Relaxed surfaces of GeAl2Se4 (R-3m)

Miller indices refer to the conventional cell with roughly a = 3.9 Å, c = 39.2 Å. A slab's termination, or an adsorbate's site, needn't be the most stable one. Unless it was free, the lattice is the bulk crystal's, which may come from another functional.

A (0001) slab (2 Al, 1 Ge and 4 Se atoms), relaxed in r2SCAN+rVV10:
7
Lattice="3.8777 0 0 -1.9388 3.3582 0 0 0 23.7916" pbc="T T F"
Se 0 0 6.96
Al 1.939 1.119 8.01
Se 1.939 1.119 10.308
Ge 0 0 11.896
Se 0 2.239 13.484
Al 0 2.239 15.782
Se 0 0 16.832
